Relaxed structures from a DFT study of one Ir atom on free-standing monolayer 1H-MoS2 with two neighbouring empty S columns

They can include metastable forms and reference structures, such as a clean host or a free molecule. Learned potentials proposed many of the starting structures, and made any amorphous part.

A slab (IrMo27S50, net moment 3 μB), relaxed in r2SCAN+rVV10:
78
Lattice="14.2758 8.2421 0 -14.2758 8.2421 0 0 0 17" pbc="T T F"
S -5.565 4.126 6.939
S -2.352 4.199 6.878
S -7.187 6.886 6.94
S -3.983 6.915 6.927
S -5.568 9.645 6.941
S -2.362 9.631 6.933
S -3.917 12.391 6.942
S -0.708 12.387 6.929
S 2.348 12.404 6.942
S -2.125 15.173 6.907
S 2.147 1.252 7.008
S 0.738 4.001 7.016
S 3.932 4.076 6.985
S 7.156 4.145 6.966
S 2.392 6.825 6.974
S -10.435 6.876 6.958
S -0.774 6.867 6.961
S 5.592 6.864 6.979
S 8.849 6.914 6.999
S -8.789 9.617 6.963
S 0.822 9.597 6.952
S 3.978 9.603 6.961
S 7.17 9.613 6.966
S 10.411 9.641 6.97
S 5.526 12.363 6.956
Mo -0.41 15.654 8.423
Mo -2.369 2.454 8.477
Mo -0.812 5.037 8.526
Mo 2.353 4.993 8.537
Mo 5.554 5.022 8.523
Mo -7.157 5.05 8.493
Mo -3.976 5.082 8.47
Mo -12.044 7.659 8.527
Mo -8.779 7.787 8.505
Mo -5.578 7.807 8.488
Mo -2.381 7.804 8.494
Mo 0.811 7.774 8.516
Mo 3.984 7.771 8.523
Mo 7.202 7.791 8.53
Mo -10.39 10.475 8.527
Mo -7.158 10.542 8.503
Mo -3.948 10.55 8.492
Mo -0.761 10.524 8.496
Mo 2.386 10.533 8.509
Mo 5.564 10.529 8.514
Mo 8.756 10.548 8.509
Mo -5.491 13.299 8.515
Mo -2.285 13.287 8.479
Mo 0.803 13.345 8.503
Mo 3.924 13.288 8.511
Mo 0.673 2.231 8.637
Mo 10.475 7.817 8.55
Ir -1.179 0.936 9.929
S -5.554 4.153 10.037
S -7.17 6.884 10.048
S -3.987 6.9 10.04
S -5.557 9.635 10.044
S -3.893 12.382 10.044
S 0.751 4.063 10.121
S 3.947 4.073 10.071
S -2.411 4.181 10.067
S 2.39 6.844 10.078
S -10.411 6.864 10.072
S -0.798 6.888 10.066
S 5.588 6.861 10.072
S 8.838 6.891 10.074
S -12.025 9.483 10.11
S -8.764 9.61 10.057
S -2.367 9.631 10.051
S 0.812 9.61 10.062
S 3.975 9.616 10.07
S 7.174 9.63 10.071
S 10.408 9.663 10.1
S -7.11 12.371 10.061
S -0.72 12.381 10.055
S 2.341 12.408 10.073
S 5.54 12.374 10.055
S -2.043 15.109 10.1

A slab (IrMo27S50, net moment 1 μB), relaxed in r2SCAN+rVV10:
78
Lattice="14.2758 8.2421 0 -14.2758 8.2421 0 0 0 17" pbc="T T F"
S -2.34 4.047 6.879
S 0.754 4.001 6.891
S -5.543 4.122 6.859
S 3.944 4.066 6.859
S -0.785 6.825 6.878
S 2.375 6.829 6.863
S -10.429 6.868 6.863
S -7.161 6.873 6.857
S -3.951 6.86 6.86
S 5.568 6.854 6.855
S 8.81 6.895 6.865
S 12.153 7.015 6.851
S -12.071 9.452 6.877
S -8.755 9.598 6.852
S -5.531 9.624 6.853
S -2.346 9.631 6.856
S 0.803 9.606 6.858
S 3.96 9.613 6.855
S 7.154 9.608 6.853
S 10.386 9.626 6.859
S -7.111 12.366 6.851
S -3.887 12.409 6.858
S 2.337 12.432 6.851
S 5.537 12.366 6.861
S -0.698 12.458 6.854
Mo -7.145 5.038 8.409
Mo -3.949 5.022 8.416
Mo -0.789 4.981 8.447
Mo 2.369 4.984 8.419
Mo 5.555 5.011 8.401
Mo -12.038 7.633 8.44
Mo -8.767 7.782 8.41
Mo -5.55 7.785 8.406
Mo -2.366 7.786 8.415
Mo 0.8 7.766 8.417
Mo 3.97 7.768 8.408
Mo 7.174 7.776 8.406
Mo 10.413 7.834 8.431
Mo -10.36 10.467 8.406
Mo -7.137 10.527 8.398
Mo 2.37 10.545 8.407
Mo 5.554 10.525 8.407
Mo 8.741 10.528 8.409
Mo -3.928 10.558 8.404
Mo -0.755 10.561 8.409
Mo -5.498 13.295 8.4
Mo -2.27 13.35 8.402
Mo 3.93 13.289 8.416
Mo 0.828 13.429 8.406
Mo -0.501 15.902 8.398
Mo -2.366 2.245 8.462
Mo 0.738 2.204 8.475
S -5.535 9.63 9.95
S -7.11 12.363 9.946
S -3.887 12.411 9.945
S 0.784 4.033 10.002
S -5.553 4.121 9.961
S -2.375 4.058 9.995
S 3.959 4.069 9.953
S 2.387 6.835 9.965
S 5.57 6.85 9.953
S -10.405 6.861 9.983
S -7.157 6.875 9.958
S -3.961 6.868 9.964
S -0.788 6.854 9.976
S 8.793 6.879 9.955
S -12.002 9.496 9.986
S -8.746 9.61 9.951
S -2.349 9.641 9.961
S 0.805 9.615 9.963
S 3.961 9.614 9.959
S 7.15 9.608 9.961
S 10.347 9.62 9.993
S 2.326 12.427 9.965
S 5.541 12.361 9.96
S -0.706 12.456 9.96
S -2.102 15.239 9.981
Ir -0.797 1.099 10.149

A slab (IrMo27S50, net moment 1 μB), relaxed in r2SCAN+rVV10:
78
Lattice="14.2758 8.2421 0 -14.2758 8.2421 0 0 0 17" pbc="T T F"
S -5.554 4.145 6.948
S -2.358 4.061 6.938
S 2.37 6.81 6.936
S 5.568 6.833 6.937
S 8.772 6.888 6.938
S 12.08 7.048 6.902
S 0.791 9.594 6.935
S 3.993 9.572 6.924
S 7.159 9.615 6.93
S 10.375 9.667 6.925
S 2.453 12.346 6.881
S 0.738 3.999 6.954
S 3.935 4.057 6.958
S -0.805 6.837 6.95
S -10.44 6.872 7.012
S -7.169 6.891 6.969
S -3.97 6.875 6.956
S -12.116 9.47 7.003
S -8.78 9.601 6.98
S -5.537 9.643 6.973
S -2.367 9.635 6.96
S -7.109 12.359 6.961
S -3.864 12.44 6.994
S -0.721 12.43 6.966
S 5.557 12.372 6.958
Mo 13.358 8.284 8.419
Mo -2.315 2.25 8.499
Mo 0.611 2.214 8.523
Mo 3.878 2.242 8.523
Mo -7.139 5.048 8.512
Mo -3.961 5.031 8.504
Mo -0.806 4.987 8.506
Mo 2.354 4.98 8.501
Mo 5.551 5.007 8.499
Mo 8.772 5.071 8.511
Mo 3.971 7.743 8.484
Mo -8.774 7.776 8.533
Mo -5.554 7.798 8.518
Mo -2.376 7.787 8.508
Mo 0.795 7.753 8.489
Mo 7.163 7.782 8.488
Mo 10.365 7.852 8.475
Mo -7.149 10.533 8.518
Mo -0.766 10.541 8.504
Mo 2.409 10.495 8.468
Mo 5.567 10.513 8.491
Mo -3.928 10.574 8.524
Mo 8.734 10.553 8.492
Mo 0.932 13.207 8.481
Mo 3.954 13.256 8.524
Mo -2.266 13.396 8.544
Mo -12.003 7.705 8.633
S -0.791 6.843 10.049
S 2.376 6.825 10.043
S 5.565 6.847 10.04
S 8.777 6.913 10.041
S 0.817 9.589 10.034
S 3.98 9.575 10.037
S 7.157 9.61 10.047
Ir 0.245 15.004 9.95
S 2.202 1.323 10.107
S 0.739 4.027 10.067
S -5.547 4.131 10.058
S -2.359 4.054 10.067
S 3.941 4.082 10.052
S 7.159 4.133 10.056
S -10.378 6.854 10.119
S -7.153 6.88 10.073
S -3.96 6.866 10.064
S 12.069 7.15 10.09
S -8.773 9.616 10.067
S -5.539 9.641 10.067
S -2.351 9.63 10.065
S 10.364 9.659 10.051
S 2.411 12.303 10.066
S 5.565 12.341 10.063
S -3.888 12.441 10.068
S -0.707 12.41 10.093

A slab (IrMo27S50, net moment 3 μB), relaxed in r2SCAN+rVV10:
78
Lattice="14.2758 8.2421 0 -14.2758 8.2421 0 0 0 17" pbc="T T F"
S -2.454 15.014 6.742
S -0.735 12.329 6.941
S 7.131 4.134 7.034
S -5.587 4.163 7.045
S -2.374 4.152 7.04
S -4.002 6.89 7.044
S 8.752 6.911 7.015
S -5.585 9.612 7.033
S -2.38 9.585 7.022
S 7.124 9.645 7.034
S 10.352 9.681 6.998
S -3.997 12.31 6.967
S 2.354 12.365 7.035
S 2.257 1.326 7.108
S 0.788 4.094 7.091
S 3.954 4.123 7.081
S -0.792 6.838 7.082
S -10.499 6.925 7.102
S -7.217 6.898 7.057
S 2.393 6.868 7.068
S 5.566 6.884 7.051
S -8.77 9.625 7.067
S 0.816 9.581 7.054
S 3.967 9.619 7.051
S 5.495 12.402 7.06
Mo -0.4 15.23 7.895
Mo -2.363 13.226 8.442
Mo 10.413 7.833 8.499
Mo 3.955 2.3 8.641
Mo -2.461 2.392 8.627
Mo -7.184 5.065 8.604
Mo -4 5.075 8.603
Mo 2.394 5.066 8.643
Mo 5.568 5.053 8.606
Mo -8.801 7.807 8.628
Mo -5.595 7.801 8.602
Mo -2.401 7.781 8.605
Mo 0.8 7.773 8.623
Mo 3.984 7.798 8.617
Mo 7.17 7.81 8.586
Mo -7.148 10.546 8.599
Mo -3.971 10.528 8.569
Mo -0.787 10.501 8.573
Mo 2.386 10.517 8.62
Mo 5.537 10.552 8.604
Mo 8.71 10.559 8.581
Mo 0.786 13.226 8.581
Mo -5.517 13.297 8.552
Mo 3.889 13.308 8.62
Mo 0.865 2.372 8.729
Mo -0.801 5.02 8.654
Mo -12.083 7.78 8.668
Ir -0.788 0.762 9.125
S -1.999 15.182 9.836
S -5.586 4.143 10.145
S 7.182 4.153 10.138
S 8.844 6.908 10.085
S -5.556 9.639 10.148
S -2.385 9.622 10.138
S 7.145 9.637 10.146
S 10.32 9.62 10.139
S -3.914 12.396 10.085
S -0.802 12.363 10.107
S -2.424 4.131 10.206
S 3.994 4.143 10.181
S -10.457 6.894 10.177
S -7.195 6.891 10.164
S -4.006 6.894 10.163
S -0.811 6.876 10.176
S 2.402 6.895 10.19
S 5.599 6.887 10.158
S -11.913 9.598 10.249
S -8.729 9.635 10.176
S 0.786 9.613 10.159
S 3.978 9.625 10.177
S 2.35 12.378 10.197
S 5.509 12.393 10.159
S 0.809 4.153 10.258
